Relaxed crystal structures

B2AsP (I-42d), relaxed in r2SCANh:
{"group": "I-42d", "cell": {"a": 4.65, "c": 9.289}, "sites": [["B", "8d", 0.2683, 0.25, 0.125], ["As", "4a", 0, 0, 0], ["P", "4b", 0, 0, 0.5]]}

GaB15As8P8 (C2), relaxed in r2SCANh:
{"group": "C2", "cell": {"a": 9.418, "b": 9.42, "c": 10.509, "beta": 116.46}, "sites": [["Ga", "2a", 0, 0, 0], ["B", "2a", 0, 0.4996, 0], ["B", "2b", 0, 0.2496, 0.5], ["B", "2b", 0, 0.75, 0.5], ["B", "4c", 0.1255, 0.4909, 0.745], ["B", "4c", 0.137, 0.2465, 0.2548], ["B", "4c", 0.1367, 0.7361, 0.2539], ["B", "4c", 0.1366, 0.9911, 0.7463], ["B", "4c", 0.2458, 0.9818, 0.4926], ["B", "4c", 0.248, 0.7315, 0.9972], ["As", "4c", 0.0606, 0.1169, 0.3729], ["As", "4c", 0.0624, 0.366, 0.876], ["As", "4c", 0.0654, 0.8547, 0.861], ["As", "4c", 0.0699, 0.6127, 0.3816], ["P", "4c", 0.1864, 0.6149, 0.124], ["P", "4c", 0.187, 0.3649, 0.6265], ["P", "4c", 0.1871, 0.8693, 0.619], ["P", "4c", 0.2075, 0.1266, 0.1409]]}

B16BiAs8P7 (I-4), relaxed in r2SCANh:
{"group": "I-4", "cell": {"a": 6.658, "c": 18.824}, "sites": [["B", "8g", 0.0091, 0.2397, 0.4381], ["B", "8g", 0.0093, 0.7391, 0.1866], ["B", "8g", 0.0089, 0.748, 0.6908], ["B", "8g", 0.01, 0.2673, 0.9289], ["Bi", "2a", 0, 0, 0], ["As", "4e", 0, 0, 0.2463], ["As", "4f", 0, 0.5, 0.5019], ["As", "8g", 0.2448, 0.2456, 0.6272], ["P", "2b", 0, 0, 0.5], ["P", "2c", 0, 0.5, 0.25], ["P", "2d", 0, 0.5, 0.75], ["P", "8g", 0.2442, 0.7548, 0.6273]]}

InB15As8P8 (C2), relaxed in r2SCANh:
{"group": "C2", "cell": {"a": 9.481, "b": 9.48, "c": 10.574, "beta": 116.37}, "sites": [["In", "2a", 0, 0, 0], ["B", "2a", 0, 0.4986, 0], ["B", "2b", 0, 0.2486, 0.5], ["B", "2b", 0, 0.7492, 0.5], ["B", "4c", 0.1213, 0.4899, 0.7424], ["B", "4c", 0.1383, 0.248, 0.2572], ["B", "4c", 0.1384, 0.7329, 0.256], ["B", "4c", 0.1376, 0.9905, 0.7444], ["B", "4c", 0.2438, 0.9808, 0.4891], ["B", "4c", 0.2464, 0.7305, 0.9949], ["As", "4c", 0.0598, 0.1166, 0.3722], ["As", "4c", 0.0623, 0.3652, 0.8765], ["As", "4c", 0.0657, 0.8484, 0.8527], ["As", "4c", 0.0736, 0.6102, 0.3849], ["P", "4c", 0.1865, 0.3634, 0.6268], ["P", "4c", 0.1859, 0.6136, 0.1233], ["P", "4c", 0.1869, 0.8701, 0.6162], ["P", "4c", 0.2177, 0.1305, 0.1496]]}

TlB15As8P8 (C2), relaxed in r2SCANh:
{"group": "C2", "cell": {"a": 9.491, "b": 9.489, "c": 10.583, "beta": 116.34}, "sites": [["Tl", "2a", 0, 0, 0], ["B", "2a", 0, 0.4978, 0], ["B", "2b", 0, 0.2479, 0.5], ["B", "2b", 0, 0.7485, 0.5], ["B", "4c", 0.1206, 0.4893, 0.742], ["B", "4c", 0.1377, 0.9899, 0.7441], ["B", "4c", 0.1386, 0.2476, 0.2574], ["B", "4c", 0.1389, 0.7318, 0.2564], ["B", "4c", 0.2434, 0.98, 0.4883], ["B", "4c", 0.2458, 0.7299, 0.9944], ["As", "4c", 0.0597, 0.1159, 0.372], ["As", "4c", 0.0624, 0.3645, 0.8767], ["As", "4c", 0.0657, 0.8462, 0.8507], ["As", "4c", 0.0743, 0.6092, 0.3856], ["P", "4c", 0.1864, 0.3626, 0.627], ["P", "4c", 0.1858, 0.6128, 0.1231], ["P", "4c", 0.1869, 0.8697, 0.6157], ["P", "4c", 0.22, 0.131, 0.151]]}

B16As8P7N (I-4), relaxed in r2SCANh:
{"group": "I-4", "cell": {"a": 6.512, "c": 18.303}, "sites": [["B", "8g", 0.0071, 0.2906, 0.6955], ["B", "8g", 0.0092, 0.2576, 0.1871], ["B", "8g", 0.0087, 0.7574, 0.9387], ["B", "8g", 0.01, 0.7666, 0.4338], ["As", "4e", 0, 0, 0.2494], ["As", "4f", 0, 0.5, 0.0042], ["As", "8g", 0.2442, 0.2546, 0.8728], ["P", "2a", 0, 0, 0], ["P", "2b", 0, 0, 0.5], ["P", "2c", 0, 0.5, 0.25], ["P", "8g", 0.2422, 0.7445, 0.8724], ["N", "2d", 0, 0.5, 0.75]]}

B16SbAs8P7 (I-4), relaxed in r2SCANh:
{"group": "I-4", "cell": {"a": 6.641, "c": 18.768}, "sites": [["B", "8g", 0.0091, 0.24, 0.4379], ["B", "8g", 0.0093, 0.7395, 0.1868], ["B", "8g", 0.0089, 0.7465, 0.6901], ["B", "8g", 0.01, 0.2614, 0.9309], ["Sb", "2a", 0, 0, 0], ["As", "4e", 0, 0, 0.2471], ["As", "4f", 0, 0.5, 0.5014], ["As", "8g", 0.2459, 0.2466, 0.6267], ["P", "2b", 0, 0, 0.5], ["P", "2c", 0, 0.5, 0.25], ["P", "2d", 0, 0.5, 0.75], ["P", "8g", 0.2452, 0.7538, 0.6268]]}

AlB15As8P8 (C2), relaxed in r2SCANh:
{"group": "C2", "cell": {"a": 9.424, "b": 9.426, "c": 10.52, "beta": 116.43}, "sites": [["Al", "2a", 0, 0, 0], ["B", "2a", 0, 0.4992, 0], ["B", "2b", 0, 0.2491, 0.5], ["B", "2b", 0, 0.7495, 0.5], ["B", "4c", 0.1247, 0.4903, 0.7444], ["B", "4c", 0.1372, 0.2465, 0.2555], ["B", "4c", 0.1369, 0.7354, 0.2541], ["B", "4c", 0.1368, 0.9906, 0.7461], ["B", "4c", 0.2455, 0.9814, 0.4921], ["B", "4c", 0.2483, 0.7309, 0.9973], ["As", "4c", 0.0604, 0.1165, 0.3729], ["As", "4c", 0.0622, 0.3656, 0.8759], ["As", "4c", 0.0654, 0.8541, 0.8606], ["As", "4c", 0.0704, 0.6121, 0.3821], ["P", "4c", 0.1864, 0.6143, 0.124], ["P", "4c", 0.1869, 0.3642, 0.6264], ["P", "4c", 0.187, 0.8691, 0.6185], ["P", "4c", 0.2086, 0.1265, 0.1425]]}
